Relaxed structures from a DFT study of interstitial O in a stack of amorphous HfO2 between TiN(001) electrodes

They can include metastable forms and reference structures, such as a clean host or a free molecule. Learned potentials proposed many of the starting structures, and made any amorphous part.

A periodic cell (Hf53N65O106Ti65), relaxed in r2SCAN:
289
Lattice="10.79 0 0 0 10.79 0 -0.3902 -0.1193 27.2244" pbc="T T T"
N 0.384 0.36 0.032
Ti 2.453 0.768 0.025
N 4.531 1.19 0.042
Ti 8.237 4.113 0.041
N 10.357 4.534 0.011
Ti 5.77 5.753 0.009
N 7.85 6.199 0.021
Ti 9.915 6.672 0.034
N 1.228 6.973 0.024
Ti 3.313 7.358 0.03
Ti 9.127 0.008 0.079
Ti 6.6 1.706 0.058
N 8.693 2.035 0.065
Ti 10.765 2.361 0.1
Ti 1.693 4.951 0.062
Ti 0.842 9.057 0.074
Ti 4.909 9.897 0.066
Ti 9.509 8.652 2.05
Ti 0.38 0.348 2.141
N 2.458 0.766 2.121
Ti 4.535 1.182 2.116
N 6.602 1.611 2.125
Ti 8.68 2.024 2.142
N -0.026 2.43 2.13
Ti 2.068 2.829 2.109
N 4.119 3.263 2.086
Ti 6.185 3.671 2.094
N 8.262 4.103 2.115
Ti 10.348 4.531 2.091
N 1.636 4.913 2.114
Ti 3.692 5.34 2.088
N 5.778 5.753 2.079
Ti 7.853 6.184 2.116
N 9.926 6.593 2.109
Ti 1.212 6.992 2.128
N 3.295 7.403 2.105
Ti 5.379 7.827 2.116
N 7.438 8.253 2.08
N 0.797 9.069 2.135
Ti 2.883 9.479 2.063
N 4.947 9.901 2.129
Ti 7.007 10.338 2.071
N 9.096 10.739 2.127
N 4.522 1.182 4.242
Ti 6.6 1.585 4.236
N 8.676 2.01 4.241
Ti -0.039 2.424 4.215
N 2.036 2.84 4.226
Ti 4.107 3.262 4.216
N 6.183 3.673 4.209
Ti 8.262 4.086 4.222
N 10.339 4.503 4.221
Ti 1.633 4.912 4.207
N 3.696 5.328 4.22
Ti 5.763 5.749 4.21
N 7.851 6.165 4.219
Ti 9.925 6.585 4.234
N 1.209 6.99 4.219
Ti 3.281 7.413 4.226
N 5.364 7.822 4.206
Ti 7.445 8.252 4.226
N 9.509 8.654 4.22
Ti 0.79 9.076 4.242
N 2.869 9.483 4.233
Ti 4.941 9.891 4.238
N 7.016 10.312 4.225
N 0.377 0.353 4.257
Ti 2.454 0.756 4.258
Ti 9.09 10.722 4.251
N 6.595 1.582 6.343
Ti 8.665 2.007 6.342
Ti 2.007 2.83 6.343
N 4.098 3.248 6.329
Ti 6.18 3.656 6.312
N 8.258 4.072 6.326
Ti 10.345 4.494 6.328
N 5.771 5.74 6.298
Ti 7.851 6.146 6.335
N 9.923 6.565 6.345
Ti 1.183 6.989 6.308
N 3.279 7.401 6.312
Ti 5.376 7.825 6.295
N 7.444 8.23 6.331
N 0.784 9.069 6.343
N 4.938 9.896 6.347
Ti 0.366 0.36 6.37
N 2.432 0.777 6.362
Ti 4.505 1.198 6.387
N -0.054 2.42 6.378
N 1.615 4.911 6.365
Ti 3.699 5.3 6.365
Ti 9.522 8.641 6.372
Ti 2.851 9.495 6.405
Ti 7.015 10.295 6.369
N 9.085 10.718 6.378
Ti 3.282 7.369 8.288
Ti 2.377 0.812 8.427
Ti 6.598 1.561 8.402
Ti 4.101 3.315 8.396
N 6.173 3.65 8.367
Ti 8.245 4.001 8.384
N 10.333 4.487 8.427
Ti 5.76 5.762 8.357
Ti 10.001 6.529 8.426
N 1.209 6.995 8.415
N 5.358 7.818 8.398
Ti 7.437 8.25 8.392
Ti 0.757 9.027 8.394
Ti 4.984 9.826 8.392
N 4.489 1.2 8.547
N 8.625 1.981 8.505
Ti -0.073 2.47 8.534
N 2 2.848 8.452
Ti 1.568 4.904 8.504
N 3.686 5.356 8.528
N 7.851 6.127 8.47
N 9.532 8.627 8.533
N 2.873 9.442 8.538
N 7.003 10.266 8.541
Ti 9.064 10.724 8.466
N 0.359 0.359 8.552
O 8.228 4.055 10.427
O 5.773 5.769 10.406
O 10.417 2.303 10.506
O 7.675 8.149 10.474
O 0.784 9.235 10.507
O 2.47 0.595 10.615
O 6.566 1.301 10.573
O 4.121 3.357 10.569
O 1.718 5.183 10.575
Hf 7.736 5.981 10.632
O 9.865 6.499 10.573
O 4.826 10.058 10.635
Hf 4.474 1.43 10.726
Hf 3.812 5.353 10.74
Hf 2.866 9.268 10.672
O 9.03 10.644 10.676
O 3.451 7.396 11.117
Hf 0.324 0.582 11.204
Hf 8.341 2.229 11.244
Hf 9.75 8.505 11.184
Hf 6.794 9.867 11.292
Hf 0.571 5.554 12.177
O 5.723 8.453 12.541
O 7.229 3.053 12.71
O 7.656 6.11 12.679
O 8.341 9 12.656
O 1.283 1.356 12.798
O 9.582 1.546 12.803
O 4.163 1.642 12.777
O 4.226 5.413 12.813
O 10.507 7.386 12.769
O 2.634 9.275 12.815
O -0.108 9.91 12.759
O 6.957 0.246 12.959
O 10.018 4.301 12.957
O 1.897 3.982 13.072
Hf 3.972 7.498 13.294
O 1.88 6.585 13.517
Hf 3.808 3.6 13.744
Hf 2.787 0.432 13.765
Hf 7.197 7.748 13.831
Hf 8.965 10.655 13.834
Hf 7.758 4.465 13.89
Hf 0.379 2.838 13.981
Hf 0.818 8.459 14.131
O 5.467 7.172 14.699
O 4.393 10.252 14.722
Hf 6.071 0.691 14.797
O 2.421 2.176 14.847
O 6.18 4.668 15.043
O 7.384 9.397 15.013
O 8 1.183 15.159
O 4.964 2.302 15.167
O 2.913 7.879 15.176
O 10.001 9.491 15.222
O 1.76 10.129 15.195
O 8.927 3.793 15.377
O 0.568 4.58 15.406
O 8.133 6.468 15.356
O -0.125 1.483 15.491
O 3.418 4.499 15.514
Hf 2.02 5.959 15.593
O 0.274 7.109 15.817
Hf 9.733 5.426 16.414
Hf 6.145 6.146 16.411
Hf 3.71 9.419 16.493
Hf 3.476 2.556 16.644
Hf 9.005 2.234 16.704
Hf 0.373 10.548 16.651
O 6.053 10.648 16.732
Hf 7.889 9.521 16.973
O 3.165 0.638 17.146
O 4.719 7.728 17.134
O 9.237 0.292 17.305
O 7.296 2.353 17.646
O 10.175 3.653 17.668
O 7.61 5.183 17.71
O 2.064 6.291 17.661
O 4.962 5.123 17.804
O 7.17 7.761 17.812
O 1.899 9.24 17.761
O 2.304 3.526 18
O 10.109 9.042 17.973
O 4.879 2.442 18.058
O 0.866 0.978 18.202
O 9.981 6.335 18.273
Hf 0.738 7.637 18.484
O 4.361 9.827 18.547
Hf 5.819 0.735 18.707
Hf 6.35 3.768 18.699
O 7.451 10.334 18.796
Hf 3.23 5.163 18.953
Hf 5.301 8.037 19.069
Hf 2.524 0.057 19.197
Hf 0.595 2.843 19.168
Hf 8.25 6.447 19.423
O 9.592 1.673 19.521
Hf 9.472 10.434 19.491
O 3.72 7.011 19.907
O 6.706 2.031 20.061
O 6.309 6.551 20.076
O 8.56 8.392 20.104
O 4.317 0.96 20.247
O 4.612 4.153 20.234
O 7.533 4.416 20.301
O 0.515 10.132 20.347
O 1.883 1.653 20.444
O 1.963 4.348 20.382
O 1.082 7.066 20.378
O 10.262 3.71 20.65
O 5.826 9.332 20.603
Hf 8.442 2.606 20.904
O 2.877 9.623 20.88
O 9.299 6.2 21.203
O 8.64 0.019 21.338
Hf 3.401 2.785 21.464
Hf 0.381 5.32 21.5
Hf 5.761 5.272 21.678
Hf 7.602 9.164 21.693
Hf 2.748 7.582 21.773
Hf 4.584 10.412 21.87
Hf 1.241 -0.094 22.139
O 4.142 6.1 22.623
O 6.597 7.156 22.646
O 3.205 0.956 22.652
O 5.055 3.418 22.664
O 8.384 2.249 22.829
O 1.671 6.211 22.825
O 4.265 8.604 22.786
O 2.352 3.647 22.945
O 0.584 1.664 22.969
O 7.115 4.753 23.045
O 8.878 8.253 22.993
O 6.335 10.349 22.971
O 10.057 4.828 23.142
Hf 8.51 6.254 23.084
O 1.776 8.957 23.066
O -0.302 10.181 23.542
Hf 9.604 1.18 23.875
Hf 3.024 5.261 24.273
Hf 5.253 7.549 24.256
Hf 6.023 3.603 24.539
Hf 1.812 2.438 24.572
Hf 9.52 8.787 24.847
O 5.197 5.561 24.969
O 9.391 6.577 24.998
O 3.15 7.259 25.013
Hf 2.437 9.293 24.964
Hf 6.423 10.47 25.03
O 2.1 0.525 25.141
O 6.177 1.649 25.106
O 3.691 3.334 25.097
Hf 9.942 4.492 25.129
O 6.966 8.333 25.099
O 8.533 10.63 25.104
O -0.309 2.438 25.195
O 7.969 3.951 25.248
O 1.276 4.58 25.16
O 4.55 9.584 25.159
N 1.677 2.691 27.132
N 5.804 3.597 27.082
N 9.14 8.596 27.073
Ti 3.74 3.135 27.193
N 3.317 5.215 27.188
N 4.987 7.693 27.204
Ti 7.022 8.076 27.208
N 2.481 9.336 27.153
N 6.607 10.252 27.179
